Relaxed structures: I4/mmm TaNi2(112) on Fm-3m TiC(100)

1 cell of TaNi2(112) on 2 of TiC(100), with [11-1] along [001]; the film is strained by −2.4% and −3.6% in the plane and +2.7% along its normal. The learned potential PET-MAD placed the film on the substrate, for up to three pairs of terminations. DFT then relaxed up to 6 Å on each side of the interface, with the rest of the substrate held and the rest of the film rigid, and the same atoms of each slab alone.

The interface (12 C, 12 Ni, 6 Ta and 12 Ti atoms), relaxed in r2SCAN+rVV10:
42
Lattice="3.0589 3.0589 0 -3.0589 3.0589 0 0 0 38.4" pbc="T T F"
C -0.001 3.059 7.518
C 3.058 3.059 7.518
Ti 1.528 1.53 7.618
Ti 1.528 4.589 7.618
Ti -0.001 0.002 9.707
C 1.528 1.529 9.691
Ti -0.001 3.061 9.707
C 1.528 4.588 9.691
C 0 3.058 11.844
C 3.058 3.058 11.844
Ti -1.53 1.532 11.852
Ti 1.528 1.532 11.852
Ti 0.001 0.004 14.005
C -1.53 1.532 14.021
C 1.529 1.531 14.003
Ti 0.002 3.063 14.006
Ti -1.525 1.536 16.133
C 0.001 0.003 16.179
Ti 1.528 1.53 16.156
C 0.005 3.067 16.179
C 1.525 1.528 18.289
Ti 0.021 3.083 18.254
Ti 3.049 3.052 18.256
C -1.53 1.532 18.411
Ni 1.305 1.308 20.148
Ta -1.31 1.752 20.51
Ni 2.727 2.731 21.51
Ni 0.238 3.3 21.727
Ta 1.139 1.143 22.695
Ni -1.288 1.775 23.155
Ni 2.664 2.668 24.104
Ta 0.266 3.329 24.571
Ni 1.093 1.097 25.417
Ni -1.276 1.786 25.893
Ta 2.58 2.585 26.629
Ni 0.204 3.272 27.162
Ni 1.08 1.089 28.11
Ta -1.34 1.729 28.543
Ni 2.581 2.593 29.458
Ni 0.154 3.226 29.751
Ta 1.023 1.032 30.599
Ni -1.438 1.635 30.945

The strained slab of I4/mmm TaNi2(112) alone (12 Ni and 6 Ta atoms), relaxed in r2SCAN+rVV10:
18
Lattice="3.0589 3.0589 0 -3.0589 3.0589 0 0 0 24" pbc="T T F"
Ni 1.21 1.218 6.65
Ta -1.243 1.823 6.99
Ni 2.69 2.698 7.845
Ni 0.263 3.329 8.142
Ta 1.12 1.127 9.048
Ni -1.297 1.77 9.478
Ni 2.649 2.656 10.46
Ta 0.265 3.331 10.957
Ni 1.087 1.093 11.78
Ni -1.279 1.786 12.26
Ta 2.577 2.586 12.996
Ni 0.201 3.272 13.529
Ni 1.077 1.089 14.476
Ta -1.342 1.729 14.91
Ni 2.579 2.593 15.825
Ni 0.152 3.226 16.118
Ta 1.02 1.033 16.966
Ni -1.441 1.635 17.312

The interface (12 C, 12 Ni, 6 Ta and 12 Ti atoms), relaxed in r2SCAN+rVV10:
42
Lattice="3.0589 3.0589 0 -3.0589 3.0589 0 0 0 38.4" pbc="T T F"
C -0.001 3.059 7.469
C 3.058 3.059 7.469
Ti 1.528 1.53 7.57
Ti 1.528 4.589 7.57
C 1.528 1.529 9.643
C 1.528 4.588 9.643
Ti -0.001 0.002 9.659
Ti -0.001 3.061 9.659
Ti -1.53 1.532 11.803
Ti 1.528 1.532 11.803
C 0 3.058 11.796
C 3.058 3.058 11.796
C 1.527 1.529 13.962
Ti -0.004 3.056 13.956
Ti 3.054 3.056 13.953
C 1.528 4.589 13.964
Ti 1.524 1.525 16.079
C -0.006 3.054 16.126
C 3.049 3.05 16.126
Ti 1.526 4.586 16.105
Ti 3.029 3.03 18.193
Ti 0.003 3.063 18.195
C 1.522 1.523 18.294
C 1.528 4.588 18.305
Ni -1.318 1.742 20.195
Ta 1.325 1.325 20.344
Ni 2.866 2.866 21.562
Ta 0.405 3.465 22.015
Ni 1.274 1.275 22.981
Ni -1.147 1.913 23.182
Ta 2.773 2.773 24.16
Ni 0.357 3.416 24.584
Ni 1.238 1.238 25.541
Ta -1.137 1.922 26.04
Ni 2.716 2.719 26.851
Ni 0.335 3.4 27.291
Ta 1.168 1.172 28.105
Ni -1.238 1.826 28.528
Ni 2.738 2.744 29.594
Ta 0.32 3.382 29.911
Ni 1.153 1.155 30.672
Ni -1.231 1.833 31.015

The strained slab of I4/mmm TaNi2(112) alone (12 Ni and 6 Ta atoms), relaxed in r2SCAN+rVV10:
18
Lattice="3.0589 3.0589 0 -3.0589 3.0589 0 0 0 24" pbc="T T F"
Ta 1.258 1.258 6.627
Ni -1.044 2.015 7.028
Ni 2.802 2.802 7.809
Ta 0.439 3.497 8.36
Ni -1.824 4.293 9.157
Ni -1.126 1.931 9.65
Ta -0.314 5.802 10.465
Ni 0.371 3.427 10.954
Ni -1.845 4.27 11.812
Ta -1.153 1.904 12.357
Ni 2.7 2.701 13.167
Ni 0.319 3.382 13.607
Ta 1.152 1.153 14.421
Ni -1.254 1.807 14.845
Ni 2.722 2.725 15.91
Ta 0.304 3.364 16.227
Ni 1.136 1.136 16.989
Ni -1.247 1.814 17.332

The interface (12 C, 12 Ni, 6 Ta and 12 Ti atoms), relaxed in r2SCAN+rVV10:
42
Lattice="3.0589 3.0589 0 -3.0589 3.0589 0 0 0 38.4" pbc="T T F"
C -0.001 3.059 7.506
C 3.058 3.059 7.506
Ti 1.528 1.53 7.606
Ti 1.528 4.589 7.606
Ti -0.001 0.002 9.696
C 1.528 1.529 9.679
Ti -0.001 3.061 9.696
C 1.528 4.588 9.679
Ti -1.53 1.532 11.84
Ti 1.528 1.532 11.84
C 0 3.058 11.832
C 3.058 3.058 11.832
Ti 0.003 0.004 13.991
C -1.525 1.535 13.998
C 1.531 1.533 13.998
Ti 0.001 3.062 14.003
Ti -1.521 1.54 16.14
Ti 1.533 1.534 16.137
C 0.004 0.005 16.156
C 0.008 3.068 16.163
Ti 3.052 3.053 18.217
C -1.514 1.546 18.301
C 1.544 1.545 18.292
Ti 0.021 3.081 18.281
Ni 1.292 1.293 20.126
Ni -1.308 1.753 20.167
Ta 2.761 2.763 21.302
Ni 0.23 3.291 21.513
Ni 1.236 1.238 22.643
Ta -1.174 1.887 23.091
Ni 2.712 2.714 23.927
Ni 0.344 3.405 24.395
Ta 1.136 1.137 25.181
Ni -1.192 1.866 25.815
Ni -0.431 5.686 26.488
Ta 0.314 3.379 27.118
Ni 1.064 1.074 27.787
Ni -1.242 1.829 28.46
Ta 2.57 2.576 29.133
Ni 0.255 3.318 29.804
Ni 0.986 0.992 30.413
Ta -1.283 1.78 30.952

The strained slab of I4/mmm TaNi2(112) alone (12 Ni and 6 Ta atoms), relaxed in r2SCAN+rVV10:
18
Lattice="3.0589 3.0589 0 -3.0589 3.0589 0 0 0 24" pbc="T T F"
Ni 1.239 1.246 6.6
Ni -1.114 1.952 6.981
Ta 2.748 2.754 7.692
Ni 0.355 3.42 8.034
Ni 1.247 1.252 9.07
Ta -1.156 1.908 9.511
Ni 2.726 2.732 10.324
Ni 0.356 3.421 10.785
Ta 1.152 1.157 11.593
Ni -1.175 1.885 12.232
Ni 2.645 2.646 12.905
Ta 0.331 3.398 13.535
Ni 1.08 1.094 14.204
Ni -1.225 1.848 14.876
Ta 2.587 2.596 15.549
Ni 0.271 3.337 16.22
Ni 1.003 1.011 16.829
Ta -1.266 1.799 17.368
